Relaxed structures from a DFT study of the gas-phase silylation NiCl2 + SiH4 → Ni(SiH3)Cl + HCl

They can include metastable forms and fragments. Learned potentials proposed many of the starting structures.

The reactants' complex (2 Cl, 4 H, 1 Ni and 1 Si atoms, triplet), relaxed in ωB97X-D3(BJ):
8
pbc="F F F"
Ni -0.367 -1.422 0.715
Cl 0.122 -1.003 2.724
Cl -0.506 -2.373 -1.171
Si 0.197 0.977 -0.487
H -0.903 0.206 0.241
H -0.255 1.094 -1.886
H 1.477 0.248 -0.359
H 0.234 2.272 0.224
